Relaxed structures: Fm-3m Al(100) on P4/mbm Nb3B2(100)

5 cells of Al(100) on 2 of Nb3B2(100), with [031] along [010]; the film is strained by +4.6% and −1.5% in the plane and −1.3% along its normal. The learned potential PET-MAD placed the film on the substrate, for up to three pairs of terminations. DFT then relaxed up to 6 Å on each side of the interface, with the rest of the substrate held and the rest of the film rigid, and the same atoms of each slab alone.

The interface (30 Al, 16 B and 24 Nb atoms), relaxed in r2SCAN+rVV10:
70
Lattice="0 6.195 0 -6.578 0 0 0 0 35.84" pbc="T T F"
B -3.294 2.503 6.637
B -0.005 2.503 6.637
Nb -4.936 4.107 6.874
Nb -1.647 4.107 6.874
Nb -4.936 1.064 7.636
Nb -1.647 1.064 7.636
B -3.29 5.501 8.166
B -0.001 5.501 8.166
Nb -3.289 3.086 8.837
Nb 0 3.086 8.837
B -3.29 0.643 9.414
B -0.001 0.643 9.414
Nb -4.933 5.101 9.914
Nb -1.644 5.101 9.914
Nb -4.933 1.97 10.77
Nb -1.644 1.97 10.77
B -3.288 3.756 11.258
B 0.001 3.756 11.258
Nb -3.289 0 11.878
Nb 0 0 11.878
B -3.289 2.443 12.532
B 0 2.443 12.532
Nb -4.933 4.198 12.992
Nb -1.645 4.199 12.991
Nb -4.933 1.096 13.868
Nb -1.644 1.096 13.865
B -3.289 5.54 14.322
B 0 5.54 14.32
Nb -6.576 3.073 14.976
Nb -3.29 3.071 14.981
B -6.577 0.661 15.662
B -3.291 0.659 15.67
Nb -4.932 5.113 16.054
Nb -1.645 5.116 16.053
Nb -1.643 1.981 16.938
Nb -4.935 1.969 16.968
B -3.279 3.818 17.289
B -0.009 3.815 17.279
Nb -0.022 6.148 18.139
Nb -3.262 6.133 18.198
Al -4.933 4.21 18.708
Al -1.636 4.241 18.777
Al -3.238 2.331 19.229
Al -0.045 2.372 19.271
Al -5.02 0.535 20.151
Al -1.517 0.446 20.443
Al -6.312 4.638 21.046
Al -3.423 4.909 20.954
Al -1.754 2.953 21.405
Al -4.665 2.579 21.534
Al -5.29 0.269 23.045
Al -1.384 5.298 23.072
Al -2.708 1.463 23.314
Al -6.574 2.813 23.388
Al -3.882 4.06 23.45
Al -0.667 0.93 25.264
Al -4.614 2.169 25.264
Al -1.983 3.408 25.264
Al -5.93 4.647 25.264
Al -3.298 5.886 25.264
Al -5.274 0.311 27.25
Al -2.643 1.55 27.25
Al -0.011 2.789 27.25
Al -3.958 4.028 27.25
Al -1.327 5.267 27.25
Al -0.67 0.93 29.259
Al -4.617 2.169 29.259
Al -1.986 3.408 29.259
Al -5.933 4.647 29.259
Al -3.301 5.886 29.259

The slab of P4/mbm Nb3B2(100) alone (16 B and 24 Nb atoms), relaxed in r2SCAN+rVV10:
40
Lattice="0 6.195 0 -6.578 0 0 0 0 25.6" pbc="T T F"
B -3.294 2.503 7.112
B -0.005 2.503 7.112
Nb -4.936 4.107 7.348
Nb -1.647 4.107 7.348
Nb -4.936 1.064 8.111
Nb -1.647 1.064 8.111
B -3.29 5.501 8.641
B -0.001 5.501 8.641
Nb -3.289 3.086 9.312
Nb 0 3.086 9.312
B -3.29 0.643 9.888
B -0.001 0.643 9.888
Nb -4.933 5.101 10.389
Nb -1.644 5.101 10.389
Nb -4.933 1.97 11.244
Nb -1.644 1.97 11.244
B -3.288 3.756 11.733
B 0.001 3.756 11.733
Nb -3.289 0 12.352
Nb 0 0 12.352
B -3.289 2.443 13.006
B 0 2.443 13.006
Nb -4.933 4.202 13.471
Nb -1.644 4.202 13.471
Nb -4.933 1.092 14.346
Nb -1.644 1.092 14.346
B -3.289 5.539 14.782
B 0 5.539 14.782
Nb -3.289 3.057 15.452
Nb 0 3.057 15.452
B -3.289 0.673 16.175
B 0 0.674 16.174
Nb -4.933 5.123 16.549
Nb -1.644 5.123 16.549
Nb -4.933 2.017 17.455
Nb -1.644 2.017 17.455
B -3.289 3.821 17.692
B 0 3.821 17.692
Nb -3.288 6.021 18.499
Nb -0.001 6.022 18.499

The strained slab of Fm-3m Al(100) alone (30 Al atoms), relaxed in r2SCAN+rVV10:
30
Lattice="0 6.195 0 -6.578 0 0 0 0 23.04" pbc="T T F"
Al -5.243 0.333 6.525
Al -2.612 1.572 6.525
Al -6.559 2.811 6.525
Al -3.927 4.05 6.525
Al -1.296 5.289 6.525
Al -0.638 0.952 8.534
Al -4.585 2.191 8.534
Al -1.954 3.43 8.534
Al -5.9 4.669 8.534
Al -3.269 5.908 8.534
Al -5.241 0.333 10.52
Al -2.61 1.572 10.52
Al -6.557 2.811 10.52
Al -3.925 4.05 10.52
Al -1.294 5.289 10.52
Al -0.636 0.954 12.519
Al -4.583 2.193 12.519
Al -1.952 3.432 12.519
Al -5.899 4.671 12.519
Al -3.267 5.91 12.519
Al -5.243 0.335 14.506
Al -2.611 1.574 14.506
Al -6.558 2.813 14.506
Al -3.927 4.052 14.506
Al -1.296 5.291 14.506
Al -0.639 0.953 16.515
Al -4.586 2.192 16.515
Al -1.955 3.431 16.515
Al -5.902 4.67 16.515
Al -3.27 5.909 16.515

The interface (30 Al, 16 B and 24 Nb atoms), relaxed in r2SCAN+rVV10:
70
Lattice="0 6.195 0 -6.578 0 0 0 0 36" pbc="T T F"
Nb -4.934 0.939 6.502
Nb -1.645 0.939 6.502
B -3.289 5.634 6.994
B -0.001 5.634 6.994
Nb -6.577 3.101 7.315
Nb -3.288 3.101 7.315
B -3.29 0.735 8.179
B -0.001 0.735 8.179
Nb -4.933 5.103 8.594
Nb -1.644 5.103 8.594
Nb -4.932 2.001 9.439
Nb -1.643 2.001 9.439
B -3.289 3.747 9.883
B 0 3.747 9.883
Nb -3.289 0.007 10.553
Nb 0 0.007 10.553
B -3.289 2.443 11.193
B 0 2.443 11.193
Nb -4.934 4.204 11.644
Nb -1.645 4.204 11.644
Nb -4.934 1.107 12.528
Nb -1.645 1.107 12.528
B -6.576 5.542 12.994
B -3.287 5.542 12.995
Nb -6.576 3.102 13.622
Nb -3.286 3.102 13.62
B -6.575 0.65 14.297
B -3.286 0.652 14.293
Nb -4.931 5.102 14.748
Nb -1.639 5.101 14.751
Nb -4.929 1.992 15.599
Nb -1.637 1.99 15.605
B -6.571 3.799 16.058
B -3.283 3.793 16.053
Nb -3.28 0.008 16.753
Nb 0 0.018 16.764
B -6.567 2.491 17.284
B -3.285 2.489 17.272
Nb -4.917 4.13 17.789
Nb -1.642 4.116 17.801
Al -4.907 1.378 18.38
Al -1.665 1.423 18.41
Al -3.285 5.613 19.593
Al -0.087 5.764 19.612
Al -6.499 3.077 19.732
Al -3.328 2.947 19.914
Al -1.51 4.337 21.59
Al -2.757 0.834 21.674
Al -5.138 5.353 21.694
Al -0.027 1.556 21.763
Al -4.623 1.166 23.606
Al -5.947 3.596 23.579
Al -3.326 4.848 23.635
Al -1.975 2.425 23.651
Al -0.739 6.042 23.674
Al -2.658 0.517 25.612
Al -0.027 1.756 25.612
Al -3.974 2.995 25.612
Al -1.343 4.234 25.612
Al -5.289 5.473 25.612
Al -4.633 1.137 27.598
Al -2.002 2.376 27.598
Al -5.949 3.615 27.598
Al -3.318 4.854 27.598
Al -0.687 6.093 27.598
Al -2.661 0.516 29.608
Al -0.03 1.755 29.608
Al -3.977 2.994 29.608
Al -1.346 4.233 29.608
Al -5.292 5.472 29.608

The slab of P4/mbm Nb3B2(100) alone (16 B and 24 Nb atoms), relaxed in r2SCAN+rVV10:
40
Lattice="0 6.195 0 -6.578 0 0 0 0 25.6" pbc="T T F"
Nb -4.934 0.939 7.217
Nb -1.645 0.939 7.217
B -3.289 5.634 7.71
B -0.001 5.634 7.71
Nb -6.577 3.101 8.03
Nb -3.288 3.101 8.03
B -3.29 0.735 8.894
B -0.001 0.735 8.894
Nb -4.933 5.103 9.31
Nb -1.644 5.103 9.31
Nb -4.932 2.001 10.155
Nb -1.643 2.001 10.155
B -3.289 3.747 10.598
B 0 3.747 10.598
Nb -3.289 0.007 11.269
Nb 0 0.007 11.269
B -3.289 2.443 11.908
B 0 2.443 11.908
Nb -4.934 4.204 12.36
Nb -1.645 4.204 12.36
Nb -4.934 1.107 13.244
Nb -1.645 1.107 13.244
B -3.289 5.543 13.711
B 0 5.543 13.711
Nb -3.289 3.101 14.347
Nb 0 3.101 14.347
B -3.289 0.645 15.03
B 0 0.645 15.03
Nb -4.933 5.12 15.46
Nb -1.644 5.12 15.46
Nb -4.933 1.978 16.317
Nb -1.644 1.978 16.317
B -3.289 3.88 16.711
B 0 3.88 16.712
Nb -3.289 0.068 17.58
Nb 0 0.068 17.58
B -3.289 2.591 17.915
B 0 2.591 17.915
Nb -4.933 4.077 18.382
Nb -1.645 4.077 18.382

The interface (30 Al, 16 B and 24 Nb atoms), relaxed in r2SCAN+rVV10:
70
Lattice="0 6.195 0 -6.578 0 0 0 0 36" pbc="T T F"
Nb -3.29 0.138 6.523
Nb -0.001 0.138 6.523
B -3.289 2.314 7.341
B 0 2.314 7.341
Nb -4.932 4.157 7.598
Nb -1.643 4.157 7.598
Nb -4.933 1.044 8.482
Nb -1.644 1.044 8.482
B -3.29 5.496 8.863
B -0.001 5.496 8.863
Nb -3.289 3.108 9.552
Nb 0 3.108 9.552
B -3.289 0.637 10.24
B 0 0.637 10.24
Nb -4.933 5.087 10.662
Nb -1.644 5.087 10.662
Nb -4.933 1.992 11.562
Nb -1.644 1.992 11.562
B -3.289 3.752 11.996
B 0 3.752 11.996
Nb -3.289 0 12.65
Nb 0 0 12.65
B -3.289 2.45 13.314
B 0 2.446 13.302
Nb -4.932 4.216 13.759
Nb -1.647 4.215 13.76
Nb -4.932 1.113 14.635
Nb -1.647 1.112 14.638
B -3.29 5.545 15.113
B 0 5.55 15.098
Nb -0.002 3.097 15.733
Nb -3.291 3.103 15.774
B -6.577 0.679 16.386
B -3.289 0.688 16.4
Nb -4.948 5.146 16.821
Nb -1.633 5.139 16.823
Nb -4.948 2.008 17.708
Nb -1.622 1.99 17.729
B -6.558 3.779 17.988
B -3.283 3.816 18.104
Al -0.022 0.089 18.846
Al -3.271 6.112 18.754
Al -1.47 4.077 19.511
Al -5.029 4.214 19.552
Al -3.326 2.226 19.914
Al -1.23 1.413 21.359
Al -4.009 0.107 21.528
Al -0.059 5.122 21.572
Al -5.33 2.619 21.663
Al -2.681 3.95 21.806
Al -5.941 0.768 23.545
Al -1.968 5.83 23.538
Al -3.335 2.003 23.55
Al -0.722 3.239 23.558
Al -4.683 4.504 23.581
Al -3.997 0.171 25.53
Al -1.366 1.41 25.53
Al -5.313 2.649 25.53
Al -2.682 3.888 25.53
Al -0.05 5.127 25.53
Al -5.973 0.791 27.516
Al -3.341 2.03 27.516
Al -0.71 3.269 27.516
Al -4.657 4.508 27.516
Al -2.026 5.747 27.516
Al -4 0.17 29.526
Al -1.369 1.409 29.526
Al -5.316 2.648 29.526
Al -2.685 3.887 29.526
Al -0.053 5.126 29.526

The slab of P4/mbm Nb3B2(100) alone (16 B and 24 Nb atoms), relaxed in r2SCAN+rVV10:
40
Lattice="0 6.195 0 -6.578 0 0 0 0 25.6" pbc="T T F"
Nb -3.29 0.138 7.117
Nb -0.001 0.138 7.117
B -3.289 2.314 7.936
B 0 2.314 7.936
Nb -4.932 4.157 8.193
Nb -1.643 4.157 8.193
Nb -4.933 1.044 9.077
Nb -1.644 1.044 9.077
B -3.29 5.496 9.457
B -0.001 5.496 9.457
Nb -3.289 3.108 10.147
Nb 0 3.108 10.147
B -3.289 0.637 10.835
B 0 0.637 10.835
Nb -4.933 5.087 11.257
Nb -1.644 5.087 11.257
Nb -4.933 1.992 12.157
Nb -1.644 1.992 12.157
B -3.289 3.752 12.59
B 0 3.752 12.59
Nb -3.289 0 13.244
Nb 0 0 13.244
B -3.289 2.445 13.896
B 0 2.445 13.896
Nb -4.934 4.235 14.367
Nb -1.645 4.235 14.367
Nb -4.934 1.081 15.236
Nb -1.645 1.081 15.236
B -3.289 5.546 15.766
B 0 5.546 15.766
Nb -3.289 3.098 16.298
Nb 0 3.098 16.298
B -3.289 0.717 17.007
B 0 0.717 17.007
Nb -4.934 5.138 17.52
Nb -1.645 5.138 17.52
Nb -4.934 2.1 18.28
Nb -1.645 2.1 18.28
B -3.289 3.708 18.498
B 0 3.708 18.498
